Relaxed crystal structures

CaTiF5 (C2/c), relaxed in r2SCAN:
{"group": "C2/c", "cell": {"a": 9.077, "b": 6.604, "c": 7.663, "beta": 114.84}, "sites": [["Ca", "4e", 0, 0.4578, 0.25], ["Ti", "4a", 0, 0, 0], ["F", "4e", 0, 0.0963, 0.25], ["F", "8f", 0.0115, 0.3011, 0.9691], ["F", "8f", 0.2289, 0.0207, 0.6189]]}

CaNi2F6 (P-31m), relaxed in r2SCAN:
{"group": "P-31m", "cell": {"a": 5.175, "c": 4.904}, "sites": [["Ca", "1a", 0, 0, 0], ["Ni", "2d", "1/3", "2/3", 0.5], ["F", "6k", 0.3527, 0, 0.277]]}

CaMn2F6 (P42/mnm), relaxed in r2SCAN:
{"group": "P4_2/mnm", "cell": {"a": 4.97, "c": 10.134}, "sites": [["Ca", "2a", 0, 0, 0], ["Mn", "4e", 0, 0, 0.3323], ["F", "4f", 0.3162, 0.3162, 0], ["F", "8j", 0.2994, 0.2994, 0.3251]]}

CaNi2F6 (Pbcn), relaxed in r2SCAN:
{"group": "Pbcn", "cell": {"a": 14.489, "b": 5.535, "c": 5.346}, "sites": [["Ca", "4c", 0, 0.2146, 0.75], ["Ni", "8d", 0.1718, 0.3497, 0.3269], ["F", "8d", 0.0867, 0.0914, 0.4249], ["F", "8d", 0.0901, 0.4296, 0.0306], ["F", "8d", 0.2606, 0.1332, 0.1603]]}

CaMn2F6 (P-31m), relaxed in r2SCAN:
{"group": "P-31m", "cell": {"a": 5.482, "c": 4.803}, "sites": [["Ca", "1a", 0, 0, 0], ["Mn", "2d", "1/3", "2/3", 0.5], ["F", "6k", 0.3428, 0, 0.2694]]}
